Relaxed structures from a DFT study of these cases:
- the sublimation Cu2(C8H17N2O)2(s) → Cu2(C8H17N2O)2(g) (C8H17N2O has SMILES COC(=NC(C)C)[N-]C(C)C); molecular crystal, 4 formula units per primitive cell
- the sublimation 1/2 Cu2(C8H17N2O)2(s) → CuC8H17N2O(g) (C8H17N2O has SMILES COC(=NC(C)C)[N-]C(C)C); molecular crystal, 4 formula units per primitive cell
- solid Cu2(C8H17N2O)2 (C8H17N2O has SMILES COC(=NC(C)C)[N-]C(C)C); molecular crystal, 4 formula units per primitive cell
- gaseous Cu2(C8H17N2O)2 (C8H17N2O has SMILES COC(=NC(C)C)[N-]C(C)C); 4 formula units per primitive cell
- gaseous CuC8H17N2O, the monomer of Cu2(C8H17N2O)2 (C8H17N2O has SMILES COC(=NC(C)C)[N-]C(C)C); 4 formula units per primitive cell

They can include metastable forms, forms that only their symmetry keeps from distorting, and reference structures, such as a clean host or a free molecule. Many lattices were held, and may come from another functional.

The crystal (Cu2(C8H17N2O)2), relaxed in rev-vdW-DF2 with the lattice free:
{"group": "P-1", "cell": {"a": 10.382, "b": 11.747, "c": 17.893, "alpha": 108.25, "beta": 99.1, "gamma": 91.66}, "sites": [["C", "2i", 0.0039, 0.3626, 0.2484], ["C", "2i", 0.0432, 0.0157, 0.8417], ["C", "2i", 0.0698, 0.069, 0.7771], ["C", "2i", 0.0721, 0.5675, 0.8009], ["C", "2i", 0.0788, 0.435, 0.1102], ["C", "2i", 0.0827, 0.8734, 0.4606], ["C", "2i", 0.0986, 0.6541, 0.3898], ["C", "2i", 0.1025, 0.6473, 0.1679], ["C", "2i", 0.1247, 0.2496, 0.4078], ["C", "2i", 0.1504, 0.7828, 0.4011], ["C", "2i", 0.1538, 0.9275, 0.1026], ["C", "2i", 0.1705, 0.9903, 0.8872], ["C", "2i", 0.2114, 0.44, 0.5212], ["C", "2i", 0.2193, 0.5886, 0.8052], ["C", "2i", 0.2227, 0.1328, 0.131], ["C", "2i", 0.2281, 0.3569, 0.439], ["C", "2i", 0.246, 0.7621, 0.6652], ["C", "2i", 0.2628, 0.4414, 0.0434], ["C", "2i", 0.2805, 0.404, 0.9561], ["C", "2i", 0.2965, 0.979, 0.3412], ["C", "2i", 0.2989, 0.0939, 0.6125], ["C", "2i", 0.3681, 0.8792, 0.0703], ["C", "2i", 0.3723, 0.8136, 0.379], ["C", "2i", 0.3775, 0.408, 0.0954], ["C", "2i", 0.3785, 0.2906, 0.7216], ["C", "2i", 0.3939, 0.7594, 0.6856], ["C", "2i", 0.412, 0.4693, 0.3351], ["C", "2i", 0.4183, 0.1753, 0.6646], ["C", "2i", 0.4244, 0.8508, 0.9933], ["C", "2i", 0.4247, 0.8023, 0.1207], ["C", "2i", 0.4304, 0.3082, 0.3875], ["C", "2i", 0.455, 0.8805, 0.7452], ["Cu", "2i", 0.0602, 0.2399, 0.9722], ["Cu", "2i", 0.1377, 0.7283, 0.9664], ["Cu", "2i", 0.3669, 0.7657, 0.5213], ["Cu", "2i", 0.4261, 0.26, 0.5296], ["H", "2i", 0.004, 0.6585, 0.1836], ["H", "2i", 0.0088, 0.3582, 0.6294], ["H", "2i", 0.0169, 0.6098, 0.6903], ["H", "2i", 0.0177, 0.0698, 0.1882], ["H", "2i", 0.0223, 0.9135, 0.2559], ["H", "2i", 0.0239, 0.1383, 0.5605], ["H", "2i", 0.0245, 0.7346, 0.7796], ["H", "2i", 0.0252, 0.2799, 0.407], ["H", "2i", 0.044, 0.4707, 0.7705], ["H", "2i", 0.0994, 0.6547, 0.1076], ["H", "2i", 0.1019, 0.8604, 0.5197], ["H", "2i", 0.1102, 0.3774, 0.2517], ["H", "2i", 0.1136, 0.4746, 0.5183], ["H", "2i", 0.117, 0.9665, 0.4684], ["H", "2i", 0.1212, 0.0064, 0.7341], ["H", "2i", 0.1219, 0.6345, 0.4468], ["H", "2i", 0.124, 0.1506, 0.106], ["H", "2i", 0.128, 0.7979, 0.3428], ["H", "2i", 0.1315, 0.1548, 0.8044], ["H", "2i", 0.1329, 0.194, 0.3467], ["H", "2i", 0.138, 0.1929, 0.4469], ["H", "2i", 0.1434, 0.5887, 0.3446], ["H", "2i", 0.1515, 0.95, 0.9327], ["H", "2i", 0.1738, 0.7168, 0.2114], ["H", "2i", 0.199, 0.4305, 0.9194], ["H", "2i", 0.1992, 0.6749, 0.6243], ["H", "2i", 0.2024, 0.7846, 0.7197], ["H", "2i", 0.2162, 0.4084, 0.3968], ["H", "2i", 0.2166, 0.9946, 0.3761], ["H", "2i", 0.2207, 0.3908, 0.5651], ["H", "2i", 0.2229, 0.8312, 0.6362], ["H", "2i", 0.2247, 0.9282, 0.8458], ["H", "2i", 0.2326, 0.0719, 0.6494], ["H", "2i", 0.234, 0.0747, 0.9177], ["H", "2i", 0.2434, 0.5585, 0.7446], ["H", "2i", 0.2438, 0.1396, 0.5737], ["H", "2i", 0.2518, 0.6852, 0.8326], ["H", "2i", 0.2595, 0.5401, 0.0647], ["H", "2i", 0.2666, 0.2104, 0.1826], ["H", "2i", 0.2691, 0.0024, 0.2863], ["H", "2i", 0.2751, 0.5391, 0.8407], ["H", "2i", 0.2841, 0.1154, 0.0842], ["H", "2i", 0.2849, 0.3056, 0.9321], ["H", "2i", 0.2864, 0.5167, 0.5428], ["H", "2i", 0.3153, 0.2694, 0.7605], ["H", "2i", 0.3236, 0.3428, 0.6874], ["H", "2i", 0.3283, 0.0094, 0.5734], ["H", "2i", 0.3493, 0.4934, 0.2878], ["H", "2i", 0.3666, 0.439, 0.1586], ["H", "2i", 0.3728, 0.4473, 0.9509], ["H", "2i", 0.3818, 0.3096, 0.0761], ["H", "2i", 0.383, 0.8209, 0.1758], ["H", "2i", 0.3857, 0.0346, 0.3779], ["H", "2i", 0.387, 0.9072, 0.9572], ["H", "2i", 0.3958, 0.5273, 0.3942], ["H", "2i", 0.3968, 0.9743, 0.1056], ["H", "2i", 0.3993, 0.7556, 0.9569], ["H", "2i", 0.4023, 0.7058, 0.0863], ["H", "2i", 0.4139, 0.6894, 0.7143], ["H", "2i", 0.4198, 0.8979, 0.8025], ["H", "2i", 0.4278, 0.954, 0.7211], ["H", "2i", 0.4377, 0.1172, 0.243], ["H", "2i", 0.4652, 0.3479, 0.76], ["H", "2i", 0.4679, 0.1798, 0.8626], ["H", "2i", 0.4679, 0.1334, 0.9925], ["H", "2i", 0.4713, 0.4491, 0.0903], ["H", "2i", 0.4744, 0.1269, 0.7008], ["H", "2i", 0.4841, 0.5174, 0.6693], ["N", "2i", 0.0278, 0.9016, 0.1019], ["N", "2i", 0.0395, 0.6033, 0.8821], ["N", "2i", 0.1379, 0.3835, 0.0488], ["N", "2i", 0.2239, 0.859, 0.052], ["N", "2i", 0.2935, 0.7962, 0.4274], ["N", "2i", 0.3598, 0.3134, 0.4442], ["N", "2i", 0.4498, 0.7308, 0.6116], ["N", "2i", 0.4985, 0.7941, 0.387], ["O", "2i", 0.1472, 0.5328, 0.1705], ["O", "2i", 0.2157, 0.0315, 0.1605], ["O", "2i", 0.321, 0.8528, 0.3159], ["O", "2i", 0.3754, 0.3441, 0.3234]]}

A free molecule (16 C, 2 Cu, 34 H, 4 N and 2 O atoms), relaxed in rev-vdW-DF2:
58
pbc="F F F"
H 2.134 2.757 3.177
H 3.878 2.377 3.406
H 2.632 1.112 3.692
H -3.921 -3.167 -2.624
H -2.764 -3.532 -1.296
H -2.149 -3.031 -2.906
H -0.004 3.579 -1.327
H 0.715 5.019 -0.554
H -0.281 3.886 0.407
H 3.67 2.695 -0.911
H 3.035 4.303 -1.371
H 2.357 2.825 -2.115
H 2.15 -2.726 0.78
H 3.728 -2.829 1.616
H 3.491 -1.66 0.284
H 1.527 -0.985 4.092
H 2.588 -2.41 3.882
H 1.005 -2.336 3.058
H -3.461 1.134 -2.88
H -2.715 1.572 -4.445
H -2.08 2.265 -2.924
H 0.273 1.355 -3.558
H -0.408 0.635 -5.044
H 0.472 -0.388 -3.869
H -1.799 -4.01 0.853
H -1.297 -3.018 2.243
H -2.923 -3.754 2.22
H -2.335 -0.684 2.596
H -3.96 -1.434 2.604
H -3.587 -0.106 1.465
H 2.16 3.562 0.856
H 3.413 -0.512 2.48
H -2.004 -0.706 -3.684
H -3.566 -2.294 0.297
O 3.077 1.622 1.691
O -3.071 -1.505 -1.806
C 1.961 1.04 1.105
C -1.958 -0.987 -1.158
N 1.35 1.742 0.156
N 1.574 -0.177 1.495
N -1.259 -0.067 -1.814
N -1.66 -1.408 0.074
Cu 0.049 0.894 -0.885
Cu -0.046 -0.843 0.834
C 2.91 1.98 3.075
C -2.96 -2.893 -2.17
C 0.463 3.958 -0.401
C 2.761 3.252 -1.182
C 3.007 -2.139 1.149
C 1.879 -1.739 3.371
C -2.51 1.36 -3.384
C -0.222 0.46 -3.973
C -2.152 -3.278 1.596
C -3.178 -1.001 1.959
C 1.717 3.151 -0.066
C 2.529 -1.084 2.153
C -1.535 0.188 -3.239
C -2.698 -2.02 0.92

A free molecule (16 C, 2 Cu, 34 H, 4 N and 2 O atoms), relaxed in rev-vdW-DF2:
58
pbc="F F F"
H 0.747 -3.001 3.533
H -0.653 -4.063 3.92
H -0.84 -2.274 3.959
H -0.747 3.001 -3.533
H 0.84 2.274 -3.959
H 0.653 4.063 -3.92
H 3.396 -1.86 0.467
H 3.727 -3.444 1.222
H 2.953 -2.138 2.168
H 0.714 -4.15 -0.951
H 2.418 -4.605 -0.652
H 2.026 -3.035 -1.413
H -4.731 -1.81 1.282
H -3.425 -2.558 0.317
H -3.794 -0.824 0.119
H -2.405 0.186 3.512
H -4.121 -0.218 3.205
H -3.222 0.812 2.059
H 3.425 2.558 -0.317
H 4.731 1.81 -1.282
H 3.794 0.824 -0.119
H 4.121 0.218 -3.205
H 2.405 -0.186 -3.512
H 3.222 -0.812 -2.059
H -2.953 2.138 -2.168
H -3.396 1.86 -0.467
H -3.727 3.444 -1.222
H -2.026 3.035 1.413
H -2.418 4.605 0.652
H -0.714 4.15 0.951
H 1.275 -3.863 1.442
H -2.664 -2.154 2.639
H 2.664 2.154 -2.639
H -1.275 3.863 -1.442
O -0.753 -3.202 2.073
O 0.753 3.202 -2.073
C -0.474 -2.047 1.35
C 0.474 2.047 -1.35
N 0.68 -1.985 0.689
N -1.388 -1.077 1.343
N 1.388 1.077 -1.343
N -0.68 1.985 -0.689
Cu 1.075 -0.476 -0.346
Cu -1.075 0.476 0.346
C -0.347 -3.12 3.451
C 0.347 3.12 -3.451
C 3.008 -2.611 1.176
C 1.702 -3.768 -0.654
C -3.729 -1.646 0.852
C -3.14 -0.059 2.73
C 3.729 1.646 -0.852
C 3.14 0.059 -2.73
C -3.008 2.611 -1.176
C -1.702 3.768 0.654
C 1.631 -3.107 0.726
C -2.712 -1.3 1.945
C 2.712 1.3 -1.945
C -1.631 3.107 -0.726

A free molecule (8 C, 1 Cu, 17 H, 2 N and 1 O atoms), relaxed in rev-vdW-DF2:
29
pbc="F F F"
H 1.798 0.544 2.772
H 0.013 0.617 2.573
H 1.056 1.829 1.757
H -2.627 0.164 2.491
H -3.576 -0.781 1.32
H -3.061 -1.532 2.856
H -2.438 -2.725 0.033
H -1.914 -3.445 1.584
H -0.709 -3.061 0.321
H 2.362 -0.658 -2.85
H 3.042 0.937 -3.289
H 1.366 0.519 -3.744
H 0.535 2.656 -2.522
H 2.223 3.044 -2.079
H 0.971 2.904 -0.812
H -0.662 -1.35 2.117
H 2.385 0.842 -0.862
Cu -1.528 -0.033 -1.615
N -1.122 -0.378 0.307
O 1.159 -0.098 0.946
C 0.143 -0.061 0.011
N 0.411 0.271 -1.245
C 0.982 0.777 2.078
C -2.759 -0.839 2.057
C -1.642 -2.723 0.797
C 2.132 0.412 -2.959
C 1.323 2.489 -1.769
C -1.478 -1.311 1.37
C 1.614 0.989 -1.642

A free molecule (8 C, 1 Cu, 17 H, 2 N and 1 O atoms), relaxed in rev-vdW-DF2:
29
pbc="F F F"
H 1.838 -0.088 -2.761
H 1.224 1.337 -1.846
H 0.136 0.44 -2.967
H 2.753 -0.253 2.297
H 3.646 -1.575 1.49
H 2.983 -0.226 0.528
H 1.126 -1.986 3.333
H 2.033 -3.297 2.526
H 0.273 -3.126 2.262
H -1.993 -0.508 -1.804
H -3.261 0.698 -2.156
H -3.121 -0.008 -0.52
H -3.087 3.063 -1.156
H -1.697 3.472 -0.106
H -2.956 2.354 0.481
H 1.538 -2.253 0.301
H -1.066 1.842 -1.864
Cu -0.717 0.669 2.029
N 0.354 -0.718 1.097
O 0.634 -0.564 -1.191
C 0.101 -0.061 -0.032
N -0.655 1.044 0.058
C 0.968 0.347 -2.251
C 2.795 -0.882 1.392
C 1.213 -2.573 2.404
C -2.548 0.349 -1.392
C -2.384 2.667 -0.408
C 1.476 -1.643 1.222
C -1.604 1.478 -0.966
